Relaxed surfaces of Sb3Sc4Te (P63/mmc)

Miller indices refer to the conventional cell with roughly a = 4.1 Å, c = 27.4 Å. A slab's termination, or an adsorbate's site, needn't be the most stable one. Unless it was free, the lattice is the bulk crystal's, which may come from another functional.

A (11-26) slab (36 Sb, 48 Sc and 12 Te atoms), relaxed in r2SCAN+rVV10:
96
Lattice="7.1947 0 0 0 29.7244 0 0 0 27.5975" pbc="T T F"
Sc 1.741 22.051 7.875
Sb 3.849 23.727 7.947
Sb 2.721 19.498 8.332
Sc 3.058 3.334 8.447
Sc 0.389 18.049 8.377
Sb 0.854 4.848 8.492
Te 2.238 0.793 9.107
Te 1.313 15.563 9.072
Sc 6.066 25.03 9.167
Sc 4.73 21.311 9.45
Sb 1.12 26.715 9.353
Sb 2.424 11.784 9.463
Sc 5.853 6.288 9.667
Sb 3.598 7.9 9.842
Sc 3.514 17.255 10.038
Sb 0.037 22.642 9.987
Sc 0.024 2.474 10.063
Sc 0.2 13.12 10.431
Sb 5.942 18.819 10.43
Sc 3.315 28.105 10.412
Sb 4.742 3.889 10.569
Sc 2.382 24.311 10.621
Sc 1.402 9.509 10.837
Te 4.884 14.838 10.914
Te 5.844 29.719 10.899
Sc 2.377 5.586 11.19
Sc 1.238 20.27 11.168
Sb 6.061 10.867 11.387
Sb 4.694 25.829 11.483
Sc 0.047 16.499 11.644
Sc 3.497 1.608 11.79
Sb 0.046 7.08 11.947
Sc 3.649 12.319 11.931
Sb 3.545 21.891 11.911
Sc 7.153 27.215 11.986
Sb 1.166 3.157 12.498
Sc 4.78 8.499 12.504
Sb 2.396 17.96 12.5
Sc 5.971 23.352 12.569
Te 1.288 14.037 12.939
Te 2.26 28.884 12.955
Sc 4.813 19.506 13.057
Sc 5.943 4.667 13.16
Sb 1.125 24.898 13.26
Sb 2.49 10.07 13.404
Sc 7.027 0.803 13.552
Sc 3.697 15.654 13.596
Sb 3.587 6.18 13.843
Sb 7.184 20.993 13.755
Sc 0.1 11.519 14.001
Sc 3.43 26.369 14.045
Sb 6.088 17.103 14.194
Sb 4.722 2.274 14.338
Sc 2.345 22.505 14.438
Sc 1.216 7.666 14.541
Te 5.857 28.013 14.642
Te 4.886 13.135 14.658
Sc 2.374 3.82 15.028
Sb 5.993 9.213 15.097
Sc 1.183 18.673 15.094
Sb 4.763 24.015 15.099
Sc 3.556 29.682 15.612
Sb 7.142 5.281 15.687
Sc 0.051 14.853 15.667
Sb 3.644 20.092 15.651
Sc 7.094 25.564 15.807
Sc 3.644 10.673 15.953
Sb 1.096 1.343 16.114
Sb 2.464 16.305 16.211
Sc 4.835 6.903 16.43
Sc 5.975 21.586 16.408
Te 1.287 12.334 16.683
Te 2.247 27.177 16.699
Sc 4.999 17.663 16.761
Sc 5.98 2.861 16.977
Sb 1.144 23.283 17.028
Sb 2.344 8.353 17.168
Sc 3.797 14.052 17.166
Sc 6.913 28.792 17.185
Sc 3.622 24.699 17.534
Sb 3.634 4.53 17.611
Sc 7.111 9.918 17.56
Sb 0.001 19.272 17.756
Sc 2.256 20.884 17.93
Sc 1.133 5.861 18.148
Sb 6.021 15.389 18.135
Sb 4.718 0.457 18.244
Sc 2.469 2.142 18.43
Te 4.911 11.609 18.525
Te 5.835 26.379 18.491
Sb 4.452 22.324 19.106
Sc 3.986 9.124 19.22
Sc 6.655 23.838 19.15
Sb 6.319 7.674 19.265
Sb 0.252 3.446 19.651
Sc 5.338 5.121 19.723

A (10-15) slab (24 Sb, 32 Sc and 8 Te atoms), relaxed in r2SCAN+rVV10 with the first 32 atoms held:
64
Lattice="4.1538 0 0 2.0769 32.431 0 0 0 29.2672" pbc="T T F"
Sb 2.077 22.995 11.719
Sc 4.154 0.112 12.319
Sb 4.154 26.446 12.578
Sc 2.077 20.348 12.837
Sb 2.077 29.896 13.437
Sc 4.154 23.742 13.658
Sc 4.154 15.33 13.815
Te 2.077 17.507 13.825
Sb 2.077 13.348 13.936
Sc 4.154 11.271 13.992
Sb 2.077 9.233 14.075
Sb 2.077 5.117 14.214
Sc 4.154 7.194 14.157
Te 2.077 0.959 14.324
Sc 4.154 3.135 14.334
Sc 2.077 27.154 14.491
Sb 4.154 21 14.713
Sc 4.154 30.548 15.312
Sb 2.077 24.451 15.571
Sc 4.154 18.353 15.831
Sb 4.154 27.901 16.43
Sc 2.077 21.747 16.651
Sc 2.077 13.335 16.809
Te 4.154 15.511 16.819
Sb 4.154 11.353 16.929
Sc 2.077 9.276 16.986
Sb 4.154 7.237 17.068
Sb 4.154 3.122 17.207
Sc 2.077 5.199 17.15
Sc 2.077 1.14 17.327
Te 2.077 31.394 17.317
Sc 4.154 25.159 17.485
Sb 4.154 0.954 7.35
Sc 2.077 30.98 8.781
Sc 2.077 1.759 9.066
Sb 2.077 28.205 9.439
Sb 4.154 31.784 10.53
Sb 4.154 15.289 10.81
Te 4.154 19.382 10.848
Sb 4.154 11.196 10.93
Sc 2.077 25.704 10.875
Sc 2.077 17.289 10.997
Te 4.154 2.981 11.135
Sb 4.154 7.109 11.055
Sc 2.077 13.222 11.122
Sc 2.077 9.182 11.263
Sc 2.077 5.18 11.43
Sc 4.154 29.045 11.411
Sb 2.077 19.003 17.649
Sc 2.077 28.705 18.32
Sb 4.154 22.608 18.702
Sc 2.077 16.407 18.919
Sc 4.154 19.879 19.298
Sc 4.154 11.225 19.704
Sc 4.154 7.255 19.878
Te 2.077 13.431 19.893
Sc 4.154 3.221 20.015
Sb 2.077 9.321 20.112
Sc 2.077 31.605 20.147
Sb 2.077 5.239 20.221
Sb 2.077 1.141 20.344
Te 4.154 29.428 20.32
Sb 4.154 17.438 20.813
Sc 4.154 14.817 21.241

A (11-26) slab (36 Sb, 48 Sc and 12 Te atoms), relaxed in r2SCAN+rVV10:
96
Lattice="7.1947 0 0 0 29.7244 0 0 0 27.5975" pbc="T T F"
Sb 4.871 27.621 7.573
Sc 1.6 21.989 7.87
Sb 3.699 23.637 8.006
Sb 2.695 19.487 8.347
Sc 0.341 18.067 8.402
Sc 7.145 28.728 8.649
Te 2.12 0.929 8.988
Sc 5.834 25.288 8.951
Te 1.284 15.583 9.087
Sb 2.376 11.813 9.451
Sc 4.677 21.318 9.512
Sb 1.209 26.499 9.54
Sc 5.631 6.377 9.7
Sb 3.456 7.926 9.84
Sb 7.131 22.77 9.936
Sc 3.521 28.1 9.997
Sc 3.486 17.268 10.064
Sc 7.133 2.311 10.199
Sb 4.722 3.848 10.264
Sc 0.161 13.154 10.433
Sb 5.914 18.833 10.473
Sc 2.397 24.177 10.728
Sc 1.318 9.576 10.851
Te 4.857 14.857 10.924
Sc 1.226 20.321 11.105
Te 5.855 29.663 11.058
Sc 2.584 5.588 11.39
Sb 6 10.9 11.371
Sb 4.712 25.814 11.481
Sc 3.478 1.65 11.676
Sc 0.032 16.51 11.661
Sb 0.093 7.054 11.816
Sc 3.598 12.351 11.925
Sb 3.549 21.853 12.029
Sc 7.162 27.153 12.165
Sb 1.208 3.201 12.451
Sc 4.797 8.514 12.492
Sb 2.369 17.997 12.514
Sc 5.989 23.368 12.573
Te 2.339 28.865 12.822
Te 1.253 14.043 12.95
Sc 5.936 4.674 13.011
Sc 4.805 19.482 13.12
Sb 2.484 10.082 13.38
Sb 1.17 24.873 13.358
Sc 7.147 0.807 13.598
Sc 3.668 15.672 13.599
Sb 0.041 20.966 13.676
Sb 3.638 6.207 13.921
Sc 0.07 11.501 13.999
Sc 3.549 26.365 14
Sb 4.768 2.3 14.239
Sb 6.082 17.09 14.217
Sc 1.208 7.69 14.478
Te 4.851 13.129 14.648
Sc 2.339 22.498 14.586
Te 5.936 28.031 14.776
Sc 2.392 3.804 15.025
Sb 5.967 9.175 15.083
Sc 1.199 18.658 15.105
Sb 4.805 23.971 15.146
Sc 3.565 0.019 15.433
Sb 7.146 5.319 15.569
Sc 0 14.821 15.673
Sb 3.691 20.118 15.781
Sc 3.629 10.662 15.937
Sc 7.075 25.522 15.922
Sb 1.114 1.358 16.117
Sb 2.403 16.272 16.226
Sc 6.181 21.585 16.208
Sc 4.823 6.852 16.493
Te 2.258 27.234 16.539
Te 1.26 12.315 16.673
Sc 4.915 17.596 16.746
Sc 5.995 2.995 16.869
Sb 2.317 8.34 17.125
Sc 3.758 14.018 17.164
Sb 1.124 23.324 17.334
Sc 3.536 24.862 17.398
Sc 7.083 9.904 17.533
Sc 7.119 28.796 17.6
Sb 3.534 4.402 17.661
Sb 7.053 19.247 17.758
Sc 2.034 20.795 17.898
Sb 4.806 0.673 18.057
Sc 1.08 5.854 18.085
Sb 5.974 15.359 18.147
Te 4.881 11.589 18.511
Sc 2.236 1.885 18.646
Te 5.717 26.244 18.61
Sc 3.548 28.169 18.949
Sc 3.938 9.105 19.195
Sb 6.293 7.686 19.25
Sb 0.101 3.535 19.592
Sc 5.198 5.184 19.728
Sb 1.273 29.276 20.024

A (11-25) slab (36 Sb, 48 Sc and 12 Te atoms), relaxed in r2SCAN+rVV10 with the first 39 atoms held:
96
Lattice="7.1947 0 0 3.5973 28.9152 0 0 0 28.1328" pbc="T T F"
Sc 8.394 13.387 11.752
Sb 4.796 7.977 11.895
Sc 3.597 2.363 11.96
Sb 3.597 25.932 12.128
Sc 7.195 20.585 12.296
Sb 5.996 14.971 12.361
Sc 2.398 9.561 12.504
Te 5.996 4.059 12.613
Sc 5.996 27.472 12.721
Sc 3.597 16.448 12.929
Sb 9.593 22.062 12.864
Sb 7.195 11.101 13.097
Sb 4.796 0.141 13.33
Sc 3.597 5.754 13.265
Sc 4.796 23.645 13.474
Te 8.394 18.143 13.582
Sc 4.796 12.642 13.69
Sb 1.199 7.231 13.833
Sc 7.195 1.617 13.899
Sb 7.195 25.186 14.066
Sc 3.597 19.839 14.234
Sb 2.398 14.225 14.299
Sc 5.996 8.815 14.443
Te 2.398 3.313 14.551
Sc 9.593 26.726 14.659
Sb 5.996 21.316 14.803
Sc 7.195 15.702 14.868
Sb 3.597 10.355 15.036
Sc 7.195 5.008 15.203
Sb 4.796 28.31 15.269
Sc 8.394 22.899 15.412
Te 4.796 17.397 15.52
Sc 8.394 11.896 15.628
Sc 3.597 0.871 15.837
Sb 4.796 6.485 15.772
Sb 3.597 24.44 16.005
Sb 5.996 13.479 16.238
Sc 7.195 19.093 16.173
Sc 2.398 8.069 16.381
Sb 4.424 9.506 7.848
Sc 6.624 7.974 7.903
Sc 8.956 25.857 8.116
Sb 3.88 27.527 8.06
Te 5.884 5.447 8.701
Sb 9.948 23.337 8.706
Sc 2.192 11.016 8.906
Sc 7.577 21.955 8.879
Sb 7.123 12.685 9.048
Sc 6.128 28.9 9.151
Sb 4.76 1.682 9.316
Sc 3.628 7.165 9.525
Te 8.469 19.494 9.698
Sc 4.776 25.214 9.7
Sb 1.168 8.655 9.956
Sc 4.799 14.026 10.037
Sc 7.008 3.122 10.147
Sb 7.262 26.599 10.194
Sb 2.5 15.719 10.298
Sc 5.973 10.344 10.499
Sc 3.56 21.179 10.501
Te 2.333 4.769 10.62
Sc 9.623 28.277 10.718
Sb 5.943 22.81 10.9
Sc 7.435 17.141 11.125
Sb 3.579 11.819 11.193
Sc 7.174 6.438 11.315
Sb 1.179 0.927 11.405
Sc 8.433 24.321 11.515
Te 4.88 18.837 11.612
Te 5.909 2.611 16.539
Sc 5.981 25.921 16.675
Sc 3.616 15.028 16.811
Sb 9.584 20.613 16.781
Sb 7.211 9.64 16.942
Sc 3.358 4.303 17.016
Sb 8.386 27.62 17.225
Sc 4.923 22.043 17.288
Te 8.444 16.691 17.483
Sc 0.038 0.232 17.632
Sc 4.815 11.119 17.636
Sb 1.099 5.738 17.832
Sc 3.723 18.449 17.96
Sc 5.991 7.432 18.096
Sb 7.198 23.652 18.091
Sb 2.426 12.816 18.186
Sc 9.445 25.273 18.278
Te 2.296 1.943 18.443
Sc 7.155 14.319 18.6
Sb 6.021 19.811 18.666
Sb 3.664 8.778 19.08
Sc 1.399 10.451 19.229
Sb 4.464 26.828 19.316
Sc 6.663 28.351 19.271
Te 4.904 16.042 19.395
Sc 4.168 13.527 20.23
Sb 6.357 11.973 20.275
